Relaxed structures from a DFT study of the etch step ClF3(g) → ClF (on 1 O) + 2 F (each on 1 Hf) (ClF3 breaking its Cl-F bond) on bare monoclinic HfO2(-111)

They can include metastable forms and reference structures, such as a clean host or a free molecule. Learned potentials proposed many of the starting structures, and made any amorphous part.

A slab (ClF3Hf36O72), relaxed in r2SCAN+rVV10 with the first 36 atoms held:
112
Lattice="11.8704 0 0 -4.9449 11.0328 0 0 0 25" pbc="T T F"
O 7.925 3.174 6
O 2.319 6.852 6
O -3.286 10.529 6
O 10.59 0.415 6.448
O 4.985 4.093 6.448
O -0.62 7.771 6.448
O 4.385 0.5 6.553
O -1.22 4.177 6.553
O 5.045 7.855 6.553
O 8.164 0.628 6.949
Hf 9.442 2.306 6.904
O 2.559 4.306 6.949
Hf 3.837 5.984 6.904
O -3.046 7.983 6.949
Hf -1.768 9.662 6.904
O 1.771 1.988 7.136
O 8.036 5.665 7.136
O 2.431 9.343 7.136
Hf 3.791 2.556 7.16
Hf -1.815 6.234 7.16
Hf 4.451 9.911 7.16
Hf 6.25 0.095 7.445
Hf 0.579 0.316 7.425
Hf 0.645 3.773 7.445
Hf 6.844 3.994 7.425
Hf 6.91 7.45 7.445
Hf 1.239 7.671 7.425
O 5.826 2.099 7.943
O 0.221 5.776 7.943
O 6.486 9.454 7.943
O -0.571 2.208 8.154
O 5.695 5.886 8.154
O 0.089 9.564 8.154
O 8.513 3.061 8.492
O 2.908 6.738 8.492
O -2.697 10.416 8.492
O 3.725 2.903 9.133
O -1.868 6.549 9.133
O 4.404 10.265 9.128
O 6.634 0.184 9.5
O 1.036 3.849 9.51
O 7.301 7.537 9.493
O 0.235 0.275 9.736
O 6.49 3.946 9.729
O 0.885 7.613 9.74
Hf -0.102 5.691 10.034
Hf 6.143 9.383 10.03
Hf 5.456 2.044 10.07
O 4.21 0.417 10.187
O -1.386 4.106 10.231
O 4.871 7.799 10.174
Hf -0.29 2.256 10.293
Hf 5.981 5.924 10.271
Hf 0.381 9.6 10.269
Hf 8.528 3.536 10.488
Hf 2.934 7.226 10.494
Hf -2.664 10.862 10.466
O 9.646 1.678 10.571
O 4.045 5.369 10.584
O -1.571 9.015 10.555
Hf 8.368 0.086 10.734
Hf -2.837 7.422 10.737
Hf 2.832 3.755 10.795
O 8.018 5.512 11.045
O 2.426 9.211 11.018
O 1.772 1.826 11.063
O 7.23 1.928 11.275
O 1.627 5.581 11.288
O -3.994 9.269 11.272
O -1.084 6.56 11.648
O 5.182 10.251 11.645
O 4.491 2.864 11.656
O 5.995 6.457 12.266
O 0.394 10.047 12.282
O -0.254 2.67 12.357
O 8.857 3.563 12.613
O 3.18 7.296 12.596
O -2.39 10.906 12.577
O 8.035 0.009 12.83
O -3.182 7.366 12.821
O 2.426 3.659 12.927
Hf 1.54 1.684 13.181
Hf 7.568 2.003 13.326
Hf 7.62 5.487 13.334
Hf 1.983 5.698 13.329
Hf 2.071 9.136 13.333
Hf -3.612 9.35 13.327
O 6.482 3.796 13.531
O 0.238 0.154 13.64
Hf -1.151 6.898 13.614
Hf 5.129 10.595 13.611
O 0.857 7.455 13.655
O 5.695 1.448 13.821
Hf -1.322 3.504 13.843
O 0.071 5.093 13.839
Hf 4.466 3.247 13.901
Hf 5.034 7.173 13.866
O 6.359 8.868 13.852
Hf -0.513 10.81 13.888
O 9.477 1.633 14.231
O 3.828 5.413 14.198
O -1.746 8.95 14.212
O 3.216 1.563 14.317
O -2.372 5.364 14.28
O 3.932 9.058 14.311
O 6.565 6.302 14.755
O 1.001 9.939 14.774
O 0.359 2.474 14.892
F 4.714 3.323 15.797
F -0.926 3.884 16.14
Cl 0.762 3.322 16.267
F 0.725 4.385 17.652

A slab (ClF3Hf36O72), relaxed in r2SCAN+rVV10 with the first 36 atoms held:
112
Lattice="11.8704 0 0 -4.9449 11.0328 0 0 0 25" pbc="T T F"
O 7.925 3.174 6
O 2.319 6.852 6
O -3.286 10.529 6
O 10.59 0.415 6.448
O 4.985 4.093 6.448
O -0.62 7.771 6.448
O 4.385 0.5 6.553
O -1.22 4.177 6.553
O 5.045 7.855 6.553
O 8.164 0.628 6.949
Hf 9.442 2.306 6.904
O 2.559 4.306 6.949
Hf 3.837 5.984 6.904
O -3.046 7.983 6.949
Hf -1.768 9.662 6.904
O 1.771 1.988 7.136
O 8.036 5.665 7.136
O 2.431 9.343 7.136
Hf 3.791 2.556 7.16
Hf -1.815 6.234 7.16
Hf 4.451 9.911 7.16
Hf 6.25 0.095 7.445
Hf 0.579 0.316 7.425
Hf 0.645 3.773 7.445
Hf 6.844 3.994 7.425
Hf 6.91 7.45 7.445
Hf 1.239 7.671 7.425
O 5.826 2.099 7.943
O 0.221 5.776 7.943
O 6.486 9.454 7.943
O -0.571 2.208 8.154
O 5.695 5.886 8.154
O 0.089 9.564 8.154
O 8.513 3.061 8.492
O 2.908 6.738 8.492
O -2.697 10.416 8.492
O 3.738 2.893 9.126
O -1.874 6.572 9.136
O 4.398 10.244 9.128
O 6.631 0.18 9.495
O 1.031 3.852 9.498
O 7.307 7.54 9.505
O 0.232 0.254 9.74
O 6.496 3.948 9.731
O 0.881 7.624 9.734
Hf 5.487 2.028 10.028
Hf -0.125 5.703 10.041
Hf 6.145 9.374 10.029
O 4.212 0.434 10.206
O -1.389 4.1 10.19
O 4.872 7.788 10.182
Hf -0.285 2.232 10.27
Hf 5.98 5.925 10.272
Hf 0.371 9.6 10.292
Hf 8.543 3.538 10.494
Hf 2.929 7.223 10.493
Hf -2.663 10.886 10.505
O 9.643 1.662 10.559
O 4.04 5.354 10.574
O -1.574 9.026 10.584
Hf 8.369 0.077 10.731
Hf 2.766 3.764 10.728
Hf -2.814 7.415 10.773
O 1.779 1.827 11.047
O 2.414 9.199 11.041
O 8.025 5.519 11.068
O 7.215 1.913 11.266
O 1.618 5.608 11.265
O -3.997 9.267 11.305
O 4.521 2.903 11.63
O 5.167 10.23 11.641
O -1.091 6.535 11.655
O -0.257 2.695 12.274
O 6.002 6.431 12.275
O 0.377 10.078 12.301
O 8.836 3.521 12.581
O 3.215 7.25 12.606
O -2.366 10.904 12.677
O 8.029 0.012 12.821
O 2.423 3.706 12.806
O -3.131 7.374 12.893
Hf 1.419 1.793 13.337
Hf 7.623 2.012 13.313
Hf 7.665 5.469 13.345
Hf 2.003 5.695 13.318
Hf 2.038 9.144 13.338
Hf -3.655 9.374 13.323
O 0.201 0.12 13.593
Hf 4.463 3.292 13.59
O 6.497 3.811 13.605
Hf 5.098 10.583 13.608
Hf -1.123 6.779 13.703
O 0.875 7.454 13.658
O 5.707 1.53 13.834
O 0.098 5.098 13.798
O 6.345 8.845 13.845
Hf -1.2 3.418 13.869
Hf 5.059 7.162 13.865
Hf -0.493 10.967 13.92
O 9.472 1.589 14.229
O 3.872 5.302 14.212
O 3.283 1.783 14.284
O 9.51 5.234 14.285
O -1.71 8.936 14.303
O 3.918 9.04 14.307
O 0.337 2.577 14.768
O 6.588 6.298 14.762
O 1.025 10.015 14.762
F -1.134 7.008 15.9
F -1.438 10.749 15.983
Cl -1.309 8.901 16.166
F -0.964 8.939 17.861

A slab (ClF3Hf36O72), relaxed in r2SCAN+rVV10 with the first 36 atoms held:
112
Lattice="11.8704 0 0 -4.9449 11.0328 0 0 0 25" pbc="T T F"
O 7.925 3.174 6
O 2.319 6.852 6
O -3.286 10.529 6
O 10.59 0.415 6.448
O 4.985 4.093 6.448
O -0.62 7.771 6.448
O 4.385 0.5 6.553
O -1.22 4.177 6.553
O 5.045 7.855 6.553
O 8.164 0.628 6.949
Hf 9.442 2.306 6.904
O 2.559 4.306 6.949
Hf 3.837 5.984 6.904
O -3.046 7.983 6.949
Hf -1.768 9.662 6.904
O 1.771 1.988 7.136
O 8.036 5.665 7.136
O 2.431 9.343 7.136
Hf 3.791 2.556 7.16
Hf -1.815 6.234 7.16
Hf 4.451 9.911 7.16
Hf 6.25 0.095 7.445
Hf 0.579 0.316 7.425
Hf 0.645 3.773 7.445
Hf 6.844 3.994 7.425
Hf 6.91 7.45 7.445
Hf 1.239 7.671 7.425
O 5.826 2.099 7.943
O 0.221 5.776 7.943
O 6.486 9.454 7.943
O -0.571 2.208 8.154
O 5.695 5.886 8.154
O 0.089 9.564 8.154
O 8.513 3.061 8.492
O 2.908 6.738 8.492
O -2.697 10.416 8.492
O 3.735 2.885 9.129
O -1.87 6.568 9.129
O 4.398 10.246 9.131
O 6.636 0.183 9.499
O 1.03 3.857 9.496
O 7.296 7.538 9.498
O 0.226 0.261 9.733
O 6.489 3.937 9.731
O 0.884 7.621 9.734
Hf 5.488 2.022 10.03
Hf -0.119 5.702 10.03
Hf 6.147 9.379 10.032
O 4.216 0.428 10.208
O -1.39 4.106 10.201
O 4.876 7.785 10.2
Hf -0.289 2.237 10.272
Hf 5.978 5.915 10.272
Hf 0.371 9.599 10.295
Hf 8.539 3.536 10.501
Hf 2.932 7.219 10.497
Hf -2.667 10.89 10.504
O 9.642 1.668 10.572
O 4.036 5.347 10.569
O -1.572 9.025 10.577
Hf 8.371 0.076 10.742
Hf 2.766 3.759 10.733
Hf -2.84 7.429 10.739
O 1.761 1.834 11.044
O 8.026 5.51 11.036
O 2.422 9.196 11.041
O 7.218 1.916 11.283
O 1.615 5.603 11.27
O -3.986 9.278 11.28
O 4.519 2.889 11.634
O -1.091 6.562 11.636
O 5.179 10.241 11.643
O -0.267 2.703 12.284
O 5.999 6.383 12.282
O 0.384 10.052 12.311
O 8.824 3.561 12.623
O 3.221 7.244 12.616
O -2.382 10.933 12.647
O 8.034 0 12.83
O 2.421 3.69 12.81
O -3.194 7.342 12.82
Hf 1.41 1.78 13.33
Hf 7.605 1.996 13.335
Hf 7.676 5.458 13.347
Hf 2.001 5.682 13.324
Hf 2.066 9.135 13.344
Hf -3.594 9.351 13.326
Hf 4.465 3.243 13.595
O 6.485 3.787 13.632
Hf -1.144 6.891 13.606
O 0.88 7.458 13.647
Hf 5.127 10.572 13.614
O 0.222 0.106 13.651
O 0.091 5.136 13.821
O 6.361 8.821 13.824
O 5.69 1.476 13.875
Hf -1.191 3.467 13.871
Hf 5.077 7.15 13.866
Hf -0.532 10.821 13.948
O 9.467 1.597 14.234
O 3.864 5.275 14.226
O -1.723 8.9 14.181
O 3.261 1.743 14.312
O -2.338 5.353 14.329
O 3.938 9.035 14.323
O 0.33 2.595 14.776
O 6.591 6.275 14.774
O 1.031 9.958 14.787
F -1.384 10.77 16.125
F 1.931 1.325 16.755
Cl 3.463 1.204 17.197
F 3.289 2.556 18.175

A slab (ClF3Hf36O72), relaxed in r2SCAN+rVV10 with the first 36 atoms held:
112
Lattice="11.8704 0 0 -4.9449 11.0328 0 0 0 25" pbc="T T F"
O 7.925 3.174 6
O 2.319 6.852 6
O -3.286 10.529 6
O 10.59 0.415 6.448
O 4.985 4.093 6.448
O -0.62 7.771 6.448
O 4.385 0.5 6.553
O -1.22 4.177 6.553
O 5.045 7.855 6.553
O 8.164 0.628 6.949
Hf 9.442 2.306 6.904
O 2.559 4.306 6.949
Hf 3.837 5.984 6.904
O -3.046 7.983 6.949
Hf -1.768 9.662 6.904
O 1.771 1.988 7.136
O 8.036 5.665 7.136
O 2.431 9.343 7.136
Hf 3.791 2.556 7.16
Hf -1.815 6.234 7.16
Hf 4.451 9.911 7.16
Hf 6.25 0.095 7.445
Hf 0.579 0.316 7.425
Hf 0.645 3.773 7.445
Hf 6.844 3.994 7.425
Hf 6.91 7.45 7.445
Hf 1.239 7.671 7.425
O 5.826 2.099 7.943
O 0.221 5.776 7.943
O 6.486 9.454 7.943
O -0.571 2.208 8.154
O 5.695 5.886 8.154
O 0.089 9.564 8.154
O 8.513 3.061 8.492
O 2.908 6.738 8.492
O -2.697 10.416 8.492
O 3.725 2.858 9.124
O -1.869 6.569 9.13
O 4.394 10.254 9.131
O 6.63 0.165 9.508
O 1.025 3.865 9.49
O 7.3 7.531 9.499
O 0.226 0.262 9.729
O 6.491 3.938 9.726
O 0.89 7.633 9.735
Hf 5.504 2.022 10.043
Hf -0.126 5.703 10.031
Hf 6.14 9.384 10.028
O -1.398 4.113 10.21
O 4.887 7.781 10.202
O 4.232 0.419 10.294
Hf -0.279 2.248 10.264
Hf 5.987 5.911 10.273
Hf 0.358 9.602 10.345
Hf 2.942 7.189 10.449
Hf 8.525 3.515 10.521
O 4.031 5.355 10.527
Hf -2.678 10.887 10.496
O 9.66 1.674 10.571
O -1.581 9.028 10.569
Hf 8.375 0.123 10.748
Hf 2.763 3.762 10.722
Hf -2.842 7.423 10.741
O 1.765 1.832 11.032
O 8.031 5.496 11.042
O 2.458 9.184 11.031
O 7.226 1.913 11.274
O 1.618 5.62 11.265
O -3.987 9.278 11.278
O 4.521 2.958 11.592
O -1.068 6.594 11.641
O 5.173 10.241 11.636
O -0.241 2.771 12.254
O 5.989 6.333 12.295
O 0.414 9.874 12.43
O 3.235 7.248 12.573
O -2.384 10.921 12.648
O 8.777 3.54 12.667
O 2.423 3.712 12.791
O -3.212 7.316 12.808
O 3.073 11.004 12.838
Hf 2.215 9.013 13.137
Hf 1.368 1.808 13.329
Hf 7.682 5.411 13.346
Hf 2.002 5.682 13.332
Hf -3.608 9.315 13.328
Hf 7.584 1.95 13.489
O 0.236 0.095 13.598
O 5.566 1.387 13.572
Hf 4.458 3.223 13.561
Hf -1.129 6.907 13.611
Hf 5.153 10.579 13.601
O 6.462 3.745 13.697
Hf -1.201 3.475 13.846
O 0.105 5.163 13.803
O 0.95 7.501 13.771
Hf 5.106 7.11 13.899
O 6.369 8.804 13.854
Hf -0.726 10.921 13.935
O 9.637 1.55 14.076
O -1.736 8.873 14.146
O 3.859 5.304 14.218
O 3.206 1.775 14.259
O -2.32 5.364 14.307
O 3.932 9.005 14.316
O 0.32 2.625 14.76
O 6.616 6.253 14.784
O 1.308 10.077 14.894
F 7.389 1.482 15.473
F -0.936 10.845 15.858
Cl 1.866 10.519 16.249
F 1.6 9.158 17.171

A slab (ClF3Hf36O72), relaxed in r2SCAN+rVV10 with the first 36 atoms held:
112
Lattice="11.8704 0 0 -4.9449 11.0328 0 0 0 25" pbc="T T F"
O 7.925 3.174 6
O 2.319 6.852 6
O -3.286 10.529 6
O 10.59 0.415 6.448
O 4.985 4.093 6.448
O -0.62 7.771 6.448
O 4.385 0.5 6.553
O -1.22 4.177 6.553
O 5.045 7.855 6.553
O 8.164 0.628 6.949
Hf 9.442 2.306 6.904
O 2.559 4.306 6.949
Hf 3.837 5.984 6.904
O -3.046 7.983 6.949
Hf -1.768 9.662 6.904
O 1.771 1.988 7.136
O 8.036 5.665 7.136
O 2.431 9.343 7.136
Hf 3.791 2.556 7.16
Hf -1.815 6.234 7.16
Hf 4.451 9.911 7.16
Hf 6.25 0.095 7.445
Hf 0.579 0.316 7.425
Hf 0.645 3.773 7.445
Hf 6.844 3.994 7.425
Hf 6.91 7.45 7.445
Hf 1.239 7.671 7.425
O 5.826 2.099 7.943
O 0.221 5.776 7.943
O 6.486 9.454 7.943
O -0.571 2.208 8.154
O 5.695 5.886 8.154
O 0.089 9.564 8.154
O 8.513 3.061 8.492
O 2.908 6.738 8.492
O -2.697 10.416 8.492
O 3.738 2.879 9.128
O -1.87 6.562 9.127
O 4.387 10.236 9.144
O 6.639 0.176 9.503
O 1.029 3.852 9.493
O 7.288 7.538 9.498
O 0.23 0.26 9.733
O 6.489 3.931 9.734
O 0.885 7.621 9.732
Hf 5.496 2.015 10.033
Hf -0.117 5.699 10.03
Hf 6.129 9.389 10.06
O 4.212 0.431 10.219
O -1.379 4.103 10.23
O 4.875 7.787 10.232
Hf -0.288 2.23 10.273
Hf 5.98 5.911 10.269
Hf 0.373 9.598 10.276
O 9.634 1.671 10.545
Hf 8.539 3.531 10.497
O 4.031 5.345 10.546
Hf 2.93 7.212 10.499
Hf -2.675 10.888 10.495
O -1.576 9.029 10.57
Hf 2.773 3.753 10.725
Hf -2.843 7.425 10.728
Hf 8.397 0.066 10.78
O 1.773 1.838 11.039
O 8.03 5.514 11.024
O 2.407 9.192 11.069
O 7.227 1.901 11.289
O 1.612 5.586 11.266
O -3.989 9.267 11.284
O 4.53 2.904 11.635
O -1.089 6.576 11.629
O 5.207 10.29 11.687
O -0.291 2.591 12.303
O 5.98 6.313 12.285
O 0.355 10.05 12.295
O 8.808 3.574 12.607
O 3.196 7.211 12.599
O -2.481 10.929 12.647
O 2.417 3.67 12.816
O -3.194 7.321 12.819
O 3.079 11.012 12.886
Hf 1.442 1.809 13.347
Hf 7.601 2.006 13.339
Hf 1.995 5.667 13.322
Hf 2.023 9.111 13.349
Hf -3.6 9.302 13.33
Hf 7.671 5.443 13.351
Hf 4.478 3.227 13.605
Hf -1.15 6.865 13.603
O 6.493 3.774 13.693
O 0.07 5.113 13.747
O 0.869 7.435 13.677
O 6.318 8.806 13.724
O 5.686 1.452 13.806
Hf 5.031 10.53 13.768
Hf -1.208 3.44 13.871
Hf 5.063 7.12 13.858
Hf -0.55 10.821 13.891
O 0.288 0.073 13.99
O 9.45 1.642 14.223
O 3.86 5.26 14.219
O -1.734 8.905 14.177
O 3.287 1.713 14.296
O -2.34 5.337 14.332
O 3.865 8.95 14.308
O 0.354 2.631 14.769
O 6.6 6.295 14.767
O 0.955 9.951 14.781
F 5.373 10.571 15.873
F 2.085 0.019 16.047
Cl -4.567 10.855 16.041
F -4.603 10.595 17.712
